Relaxed structures: P4/nmm LaOBr(001) on F-43m ScAuSn(100)

5 cells of LaOBr(001) on 4 of ScAuSn(100), with [2-10] along [01-1]; the film is strained by −1.6% and −1.6% in the plane and +2.7% along its normal. The learned potential PET-MAD placed the film on the substrate, for up to three pairs of terminations. DFT then relaxed up to 6 Å on each side of the interface, with the rest of the substrate held and the rest of the film rigid, and the same atoms of each slab alone.

The interface (28 Au, 30 Br, 30 La, 30 O, 28 Sc and 28 Sn atoms), relaxed in r2SCAN+rVV10:
174
Lattice="0 9.1215 0 -9.1215 0 0 0 0 60.48" pbc="T T F"
Au -0.004 2.28 7.814
Au -4.565 6.841 7.814
Sn -6.661 2.279 8.84
Sn -2.461 2.28 8.844
Sn -7.022 6.841 8.844
Sn -2.1 6.84 8.84
Sc -4.558 0.159 9.069
Sc -4.559 4.4 9.064
Sc -9.119 4.72 9.069
Sc -9.12 8.961 9.064
Au -6.843 0 10.596
Au -6.84 4.559 10.598
Au -2.282 4.561 10.596
Au -2.279 9.12 10.598
Sn -4.56 0.004 12.213
Sc -6.84 2.28 12.181
Sc -2.28 2.28 12.181
Sn -4.559 4.556 12.212
Sn 0.001 4.565 12.213
Sc -6.841 6.841 12.181
Sc -2.279 6.841 12.181
Sn -9.12 9.117 12.212
Au -4.561 2.28 13.798
Au 0 2.28 13.798
Au -4.561 6.841 13.798
Au 0 6.841 13.798
Sc -4.561 0 15.41
Sc 0 0 15.41
Sn -6.841 2.28 15.41
Sn -2.28 2.28 15.41
Sc -4.561 4.561 15.41
Sc 0 4.561 15.41
Sn -6.841 6.841 15.41
Sn -2.28 6.841 15.41
Au -6.841 0 17.023
Au -2.28 0 17.023
Au -6.841 4.561 17.023
Au -2.28 4.561 17.023
Sn -4.561 0 18.635
Sn 0 0 18.635
Sc -6.841 2.28 18.635
Sc -2.28 2.28 18.635
Sn -4.561 4.561 18.635
Sn 0 4.561 18.635
Sc -6.841 6.841 18.635
Sc -2.28 6.841 18.635
Au -4.561 2.28 20.248
Au 0 2.28 20.248
Au -4.561 6.841 20.248
Au 0 6.841 20.248
Sc -4.561 0 21.86
Sc 0 0 21.86
Sn -6.841 2.28 21.86
Sn -2.28 2.28 21.86
Sc -4.561 4.561 21.86
Sc 0 4.561 21.86
Sn -6.841 6.841 21.86
Sn -2.28 6.841 21.86
Au -6.841 0 23.473
Au -2.28 0 23.473
Au -6.841 4.561 23.473
Au -2.28 4.561 23.473
Sn -4.561 0.006 25.06
Sc -6.827 2.283 25.085
Sc -2.255 2.283 25.085
Sn 0.001 4.547 25.076
Sn -4.56 4.571 25.057
Sc -6.862 6.838 25.085
Sc -2.293 6.832 25.084
Sn -9.12 9.108 25.078
Au -4.527 2.304 26.641
Au -9.097 2.267 26.672
Au -4.58 6.849 26.653
Au -0.031 6.807 26.672
Sc -4.358 0.031 28.183
Sc -4.709 4.582 28.22
Sc -0.222 9.083 28.229
Sc -8.945 4.525 28.287
Sn -2.244 2.127 28.389
Sn -6.785 2.462 28.376
Sn -6.877 6.64 28.374
Sn -2.327 6.991 28.393
Au -6.825 9.1 29.374
Au -2.302 4.566 29.547
Br -0.097 4.944 31.834
Br -3.92 3.154 31.951
Br -5.586 6.8 31.994
Br -1.968 8.657 31.955
Br -7.532 1.32 32.064
La -1.094 2.23 33.532
La -6.556 4.065 33.544
La -2.913 5.891 33.505
La -8.379 7.712 33.532
La -4.735 0.408 33.552
O -1.999 4.067 34.725
O -1.081 6.787 34.73
O -0.181 0.407 34.774
O -2.914 1.329 34.759
O -5.649 2.237 34.77
O -8.396 3.157 34.759
O -4.728 4.976 34.764
O -7.477 5.884 34.751
O -3.811 7.708 34.76
O -6.557 8.617 34.769
La -7.477 1.326 35.979
La -3.82 3.155 35.977
La -0.18 4.973 35.973
La -5.644 6.794 35.977
La -1.995 8.615 35.976
Br -4.735 0.412 37.507
Br -1.087 2.236 37.507
Br -6.56 4.061 37.507
Br -2.911 5.885 37.507
Br -8.384 7.709 37.507
Br -7.472 1.325 39.613
Br -3.824 3.149 39.613
Br -0.175 4.974 39.613
Br -5.648 6.798 39.613
Br -1.999 8.622 39.613
La -4.736 0.413 41.136
La -1.087 2.237 41.136
La -6.56 4.062 41.136
La -2.912 5.886 41.136
La -8.384 7.71 41.136
O -0.175 0.412 42.361
O -2.912 1.325 42.359
O -5.648 2.237 42.361
O -8.385 3.15 42.359
O -1.999 4.061 42.361
O -4.737 4.974 42.359
O -7.472 5.885 42.361
O -1.088 6.798 42.359
O -3.823 7.71 42.361
O -6.561 8.623 42.359
La -7.471 1.326 43.581
La -3.823 3.151 43.581
La -0.174 4.975 43.581
La -5.647 6.799 43.581
La -1.999 8.623 43.581
Br -4.735 0.412 45.106
Br -1.087 2.236 45.106
Br -6.56 4.061 45.106
Br -2.911 5.885 45.106
Br -8.384 7.709 45.106
Br -7.472 1.325 47.212
Br -3.824 3.149 47.212
Br -0.175 4.974 47.212
Br -5.648 6.798 47.212
Br -1.999 8.622 47.212
La -4.739 0.414 48.73
La -1.09 2.239 48.73
La -6.563 4.063 48.73
La -2.914 5.887 48.73
La -8.387 7.712 48.73
O -0.172 0.412 49.96
O -2.909 1.326 49.958
O -5.644 2.237 49.96
O -8.381 3.151 49.958
O -1.996 4.061 49.96
O -4.733 4.975 49.958
O -7.469 5.885 49.96
O -1.084 6.799 49.958
O -3.82 7.71 49.96
O -6.557 8.623 49.958
La -7.472 1.324 51.181
La -3.824 3.148 51.181
La -0.175 4.972 51.181
La -5.648 6.797 51.181
La -2 8.621 51.181
Br -4.737 0.411 52.794
Br -1.088 2.236 52.794
Br -6.561 4.06 52.794
Br -2.913 5.884 52.794
Br -8.386 7.709 52.794

The strained slab of P4/nmm LaOBr(001) alone (30 Br, 30 La and 30 O atoms), relaxed in r2SCAN+rVV10:
90
Lattice="0 9.1215 0 -9.1215 0 0 0 0 34.56" pbc="T T F"
Br -7.458 1.294 6.848
Br -3.81 3.118 6.848
Br -0.161 4.942 6.848
Br -5.634 6.767 6.847
Br -1.984 8.591 6.847
La -4.722 0.383 8.459
La -1.073 2.207 8.458
La -6.546 4.032 8.459
La -2.898 5.856 8.459
La -8.37 7.68 8.459
O -0.161 0.382 9.68
O -2.897 1.294 9.68
O -5.634 2.206 9.68
O -8.37 3.118 9.68
O -1.986 4.03 9.68
O -4.721 4.942 9.68
O -7.458 5.854 9.68
O -1.072 6.767 9.68
O -3.809 7.679 9.68
O -6.545 8.591 9.68
La -7.459 1.295 10.902
La -3.81 3.119 10.902
La -0.162 4.943 10.902
La -5.634 6.768 10.902
La -1.986 8.591 10.902
Br -4.723 0.381 12.431
Br -1.074 2.205 12.431
Br -6.547 4.03 12.431
Br -2.898 5.854 12.431
Br -8.371 7.678 12.431
Br -7.459 1.294 14.536
Br -3.811 3.118 14.536
Br -0.162 4.942 14.536
Br -5.635 6.767 14.536
Br -1.987 8.591 14.536
La -4.723 0.382 16.06
La -1.075 2.206 16.06
La -6.547 4.031 16.06
La -2.899 5.855 16.06
La -8.372 7.679 16.06
O -0.162 0.381 17.284
O -2.9 1.294 17.282
O -5.635 2.206 17.284
O -8.372 3.119 17.282
O -1.986 4.03 17.284
O -4.724 4.943 17.282
O -7.459 5.854 17.284
O -1.075 6.767 17.282
O -3.811 7.679 17.284
O -6.548 8.591 17.282
La -7.458 1.295 18.505
La -3.81 3.12 18.505
La -0.161 4.944 18.505
La -5.634 6.768 18.505
La -1.986 8.592 18.505
Br -4.723 0.381 20.03
Br -1.074 2.205 20.03
Br -6.547 4.03 20.03
Br -2.898 5.854 20.03
Br -8.371 7.678 20.03
Br -7.459 1.294 22.135
Br -3.811 3.118 22.135
Br -0.162 4.942 22.135
Br -5.635 6.767 22.135
Br -1.987 8.591 22.135
La -4.726 0.383 23.654
La -1.077 2.208 23.654
La -6.55 4.032 23.654
La -2.901 5.856 23.654
La -8.374 7.681 23.654
O -0.159 0.381 24.884
O -2.896 1.295 24.882
O -5.632 2.205 24.884
O -8.369 3.12 24.882
O -1.983 4.03 24.884
O -4.72 4.944 24.882
O -7.456 5.854 24.884
O -1.071 6.768 24.882
O -3.807 7.678 24.884
O -6.544 8.592 24.882
La -7.46 1.293 26.105
La -3.811 3.117 26.105
La -0.162 4.941 26.105
La -5.635 6.766 26.105
La -1.987 8.59 26.105
Br -4.724 0.38 27.718
Br -1.076 2.205 27.718
Br -6.548 4.029 27.718
Br -2.9 5.853 27.718
Br -8.373 7.678 27.718
